Relaxed structures from a DFT study of HCHO adsorbed on bare Ru(0001)

They can include metastable forms and reference structures, such as a clean host or a free molecule. Learned potentials proposed many of the starting structures, and made any amorphous part.

A slab (CH2ORu64), relaxed in r2SCAN+rVV10 with the first 32 atoms held:
68
Lattice="10.788 0 0 -5.394 9.3427 0 0 0 23" pbc="T T F"
Ru 0 1.557 5
Ru 2.697 1.557 5
Ru 5.394 1.557 5
Ru 8.091 1.557 5
Ru -1.349 3.893 5
Ru 1.349 3.893 5
Ru 4.045 3.893 5
Ru 6.743 3.893 5
Ru -2.697 6.229 5
Ru 0 6.229 5
Ru 2.697 6.229 5
Ru 5.394 6.229 5
Ru -4.045 8.564 5
Ru -1.349 8.564 5
Ru 1.349 8.564 5
Ru 4.045 8.564 5
Ru 1.349 0.779 7.126
Ru 4.045 0.779 7.126
Ru 6.743 0.779 7.126
Ru 9.44 0.779 7.126
Ru 0 3.114 7.126
Ru 2.697 3.114 7.126
Ru 5.394 3.114 7.126
Ru 8.091 3.114 7.126
Ru -1.349 5.45 7.126
Ru 1.349 5.45 7.126
Ru 4.045 5.45 7.126
Ru 6.743 5.45 7.126
Ru -2.697 7.786 7.126
Ru 0 7.786 7.126
Ru 2.697 7.786 7.126
Ru 5.394 7.786 7.126
Ru 0.006 1.557 9.248
Ru 2.705 1.551 9.249
Ru 8.108 1.55 9.25
Ru -1.338 3.888 9.243
Ru 6.751 3.887 9.248
Ru -2.69 6.222 9.244
Ru 0.013 6.226 9.242
Ru 5.407 6.221 9.248
Ru -4.029 8.561 9.242
Ru 1.353 8.556 9.226
Ru 4.047 8.562 9.236
Ru 5.4 1.55 9.259
Ru 1.355 3.888 9.251
Ru 4.054 3.887 9.252
Ru 2.701 6.231 9.26
Ru -1.341 8.556 9.253
Ru 1.379 0.795 11.29
Ru 4.031 0.769 11.298
Ru 6.718 0.796 11.281
Ru 9.433 0.783 11.336
Ru 0 3.109 11.294
Ru 2.697 3.103 11.295
Ru 5.399 3.11 11.294
Ru 8.093 3.132 11.292
Ru -1.345 5.45 11.296
Ru 1.343 5.442 11.295
Ru 4.049 5.408 11.287
Ru 6.763 5.423 11.294
Ru -2.678 7.781 11.291
Ru -0.005 7.776 11.291
Ru 5.414 7.758 11.343
Ru 2.736 7.77 11.381
C 4.073 7.91 13.093
O 3.412 9.089 13.086
H 5.25 8.011 13.182
H 3.766 7.221 13.883

A slab (CH2ORu64), relaxed in r2SCAN+rVV10 with the first 32 atoms held:
68
Lattice="10.788 0 0 -5.394 9.3427 0 0 0 23" pbc="T T F"
Ru 0 1.557 5
Ru 2.697 1.557 5
Ru 5.394 1.557 5
Ru 8.091 1.557 5
Ru -1.349 3.893 5
Ru 1.349 3.893 5
Ru 4.045 3.893 5
Ru 6.743 3.893 5
Ru -2.697 6.229 5
Ru 0 6.229 5
Ru 2.697 6.229 5
Ru 5.394 6.229 5
Ru -4.045 8.564 5
Ru -1.349 8.564 5
Ru 1.349 8.564 5
Ru 4.045 8.564 5
Ru 1.349 0.779 7.126
Ru 4.045 0.779 7.126
Ru 6.743 0.779 7.126
Ru 9.44 0.779 7.126
Ru 0 3.114 7.126
Ru 2.697 3.114 7.126
Ru 5.394 3.114 7.126
Ru 8.091 3.114 7.126
Ru -1.349 5.45 7.126
Ru 1.349 5.45 7.126
Ru 4.045 5.45 7.126
Ru 6.743 5.45 7.126
Ru -2.697 7.786 7.126
Ru 0 7.786 7.126
Ru 2.697 7.786 7.126
Ru 5.394 7.786 7.126
Ru 0.009 1.55 9.227
Ru 5.393 1.552 9.237
Ru 8.105 1.553 9.237
Ru -1.346 3.888 9.249
Ru 6.756 3.891 9.247
Ru -2.689 6.225 9.243
Ru 0.009 6.222 9.249
Ru 5.405 6.222 9.248
Ru -4.04 8.562 9.243
Ru -1.339 8.557 9.242
Ru 1.354 8.556 9.247
Ru 2.708 1.549 9.252
Ru 1.362 3.888 9.255
Ru 4.056 3.887 9.25
Ru 2.707 6.222 9.251
Ru 4.055 8.569 9.258
Ru 6.727 0.747 11.342
Ru 1.36 0.771 11.287
Ru 4.033 0.774 11.292
Ru 0.038 3.135 11.278
Ru 2.722 3.106 11.296
Ru 5.374 3.127 11.289
Ru 8.113 3.123 11.335
Ru 1.355 5.447 11.292
Ru 4.06 5.44 11.295
Ru 6.748 5.446 11.293
Ru -1.344 5.467 11.291
Ru 2.698 7.744 11.288
Ru -2.695 7.786 11.297
Ru -0.012 7.76 11.293
Ru 5.409 7.778 11.292
Ru 9.413 0.766 11.386
C 8.062 0.889 13.089
O 8.741 2.059 13.076
H 6.886 1.01 13.179
H 8.361 0.199 13.882

A slab (CH2ORu64), relaxed in rev-vdW-DF2 with the first 32 atoms held:
68
Lattice="10.8452 0 0 -5.4226 9.3922 0 0 0 23.1219" pbc="T T F"
Ru 0 1.565 5.027
Ru 2.711 1.565 5.027
Ru 5.423 1.565 5.027
Ru 8.134 1.565 5.027
Ru -1.356 3.914 5.027
Ru 1.356 3.914 5.027
Ru 4.066 3.914 5.027
Ru 6.779 3.914 5.027
Ru -2.711 6.262 5.027
Ru 0 6.262 5.027
Ru 2.711 6.262 5.027
Ru 5.423 6.262 5.027
Ru -4.066 8.609 5.027
Ru -1.356 8.609 5.027
Ru 1.356 8.609 5.027
Ru 4.066 8.609 5.027
Ru 1.356 0.783 7.164
Ru 4.066 0.783 7.164
Ru 6.779 0.783 7.164
Ru 9.49 0.783 7.164
Ru 0 3.131 7.164
Ru 2.711 3.131 7.164
Ru 5.423 3.131 7.164
Ru 8.134 3.131 7.164
Ru -1.356 5.479 7.164
Ru 1.356 5.479 7.164
Ru 4.066 5.479 7.164
Ru 6.779 5.479 7.164
Ru -2.711 7.827 7.164
Ru 0 7.827 7.164
Ru 2.711 7.827 7.164
Ru 5.423 7.827 7.164
Ru 0.007 1.556 9.297
Ru 2.717 1.569 9.281
Ru 5.428 1.558 9.3
Ru 8.142 1.558 9.3
Ru -1.357 3.909 9.297
Ru 1.364 3.909 9.28
Ru 4.074 3.91 9.28
Ru 6.792 3.909 9.295
Ru -2.704 6.252 9.298
Ru 0.005 6.258 9.294
Ru 2.719 6.257 9.289
Ru 5.432 6.257 9.294
Ru -4.068 8.61 9.3
Ru -1.342 8.609 9.3
Ru 1.361 8.605 9.294
Ru 4.074 8.605 9.294
Ru -0.022 3.143 11.348
Ru 5.454 3.145 11.348
Ru -2.711 7.773 11.341
Ru 1.378 0.759 11.401
Ru 4.046 0.756 11.4
Ru 6.775 0.776 11.356
Ru 9.499 0.778 11.357
Ru 8.136 3.116 11.363
Ru 2.718 3.17 11.409
Ru -1.346 5.467 11.356
Ru 1.359 5.484 11.351
Ru 4.069 5.483 11.352
Ru 6.778 5.466 11.356
Ru 0.015 7.812 11.358
Ru 2.712 7.824 11.36
Ru 5.414 7.811 11.358
O 2.718 0.916 13.059
C 2.718 2.297 13.354
H 1.806 2.583 13.905
H 3.63 2.581 13.906

A slab (CH2ORu64), relaxed in vdW-DF2 with the first 32 atoms held:
68
Lattice="11.1785 0 0 -5.5893 9.6809 0 0 0 23.8326" pbc="T T F"
Ru 0 1.613 5.181
Ru 2.795 1.613 5.181
Ru 5.589 1.613 5.181
Ru 8.384 1.613 5.181
Ru -1.398 4.034 5.181
Ru 1.398 4.034 5.181
Ru 4.191 4.034 5.181
Ru 6.987 4.034 5.181
Ru -2.795 6.455 5.181
Ru 0 6.455 5.181
Ru 2.795 6.455 5.181
Ru 5.589 6.455 5.181
Ru -4.191 8.874 5.181
Ru -1.398 8.874 5.181
Ru 1.398 8.874 5.181
Ru 4.191 8.874 5.181
Ru 1.398 0.807 7.384
Ru 4.191 0.807 7.384
Ru 6.987 0.807 7.384
Ru 9.782 0.807 7.384
Ru 0 3.227 7.384
Ru 2.795 3.227 7.384
Ru 5.589 3.227 7.384
Ru 8.384 3.227 7.384
Ru -1.398 5.647 7.384
Ru 1.398 5.647 7.384
Ru 4.191 5.647 7.384
Ru 6.987 5.647 7.384
Ru -2.795 8.068 7.384
Ru 0 8.068 7.384
Ru 2.795 8.068 7.384
Ru 5.589 8.068 7.384
Ru 0.009 1.602 9.586
Ru 2.8 1.62 9.569
Ru 5.59 1.604 9.589
Ru 8.392 1.606 9.585
Ru -1.401 4.03 9.58
Ru 1.408 4.028 9.565
Ru 4.196 4.029 9.565
Ru 7.002 4.03 9.579
Ru -2.788 6.442 9.581
Ru 5.598 6.45 9.578
Ru 0.004 6.451 9.578
Ru 2.801 6.451 9.573
Ru -4.195 8.876 9.587
Ru -1.384 8.874 9.587
Ru 1.402 8.87 9.579
Ru 4.199 8.87 9.579
Ru 6.974 0.8 11.702
Ru 9.8 0.804 11.703
Ru -0.029 3.244 11.691
Ru 5.628 3.247 11.691
Ru 8.385 3.209 11.708
Ru -1.386 5.636 11.701
Ru 1.403 5.649 11.697
Ru 4.19 5.65 11.697
Ru 6.984 5.635 11.7
Ru -2.795 8.003 11.684
Ru 0.012 8.057 11.704
Ru 2.795 8.066 11.704
Ru 5.581 8.054 11.705
Ru 1.4 0.77 11.759
Ru 4.19 0.765 11.758
Ru 2.8 3.3 11.782
O 2.802 0.999 13.439
C 2.798 2.382 13.77
H 1.891 2.655 14.313
H 3.701 2.661 14.317

A slab (CH2ORu64), relaxed in RPBE with the first 32 atoms held:
68
Lattice="10.939 0 0 -5.4695 9.4735 0 0 0 23.322" pbc="T T F"
Ru 0 1.579 5.07
Ru 2.735 1.579 5.07
Ru 5.47 1.579 5.07
Ru 8.204 1.579 5.07
Ru -1.368 3.947 5.07
Ru 1.368 3.947 5.07
Ru 4.102 3.947 5.07
Ru 6.837 3.947 5.07
Ru -2.735 6.316 5.07
Ru 0 6.316 5.07
Ru 2.735 6.316 5.07
Ru 5.469 6.316 5.07
Ru -4.102 8.684 5.07
Ru -1.368 8.684 5.07
Ru 1.368 8.684 5.07
Ru 4.102 8.684 5.07
Ru 1.368 0.79 7.226
Ru 4.102 0.79 7.226
Ru 6.837 0.79 7.226
Ru 9.572 0.79 7.226
Ru 0 3.158 7.226
Ru 2.735 3.158 7.226
Ru 5.469 3.158 7.226
Ru 8.204 3.158 7.226
Ru -1.368 5.526 7.226
Ru 1.368 5.526 7.226
Ru 4.102 5.526 7.226
Ru 6.837 5.526 7.226
Ru -2.735 7.895 7.226
Ru 0 7.895 7.226
Ru 2.735 7.895 7.226
Ru 5.47 7.895 7.226
Ru 0.007 1.568 9.38
Ru 2.741 1.584 9.364
Ru 5.475 1.571 9.382
Ru 8.213 1.571 9.381
Ru -1.369 3.944 9.378
Ru 1.378 3.942 9.362
Ru 4.108 3.944 9.362
Ru 6.853 3.943 9.376
Ru -2.727 6.305 9.379
Ru 0.005 6.312 9.374
Ru 2.743 6.311 9.37
Ru 5.479 6.311 9.375
Ru -4.103 8.684 9.382
Ru -1.353 8.683 9.382
Ru 1.373 8.679 9.376
Ru 4.11 8.68 9.375
Ru -0.025 3.171 11.44
Ru 5.503 3.173 11.44
Ru -1.358 5.514 11.45
Ru 1.37 5.532 11.445
Ru 4.105 5.531 11.446
Ru 6.837 5.514 11.449
Ru -2.734 7.839 11.433
Ru 1.398 0.768 11.496
Ru 4.074 0.766 11.495
Ru 6.839 0.782 11.45
Ru 9.576 0.784 11.451
Ru 8.206 3.144 11.456
Ru 2.741 3.194 11.513
Ru 0.017 7.878 11.451
Ru 2.736 7.891 11.454
Ru 5.46 7.877 11.452
O 2.742 0.926 13.196
C 2.742 2.314 13.479
H 1.833 2.606 14.029
H 3.651 2.604 14.03
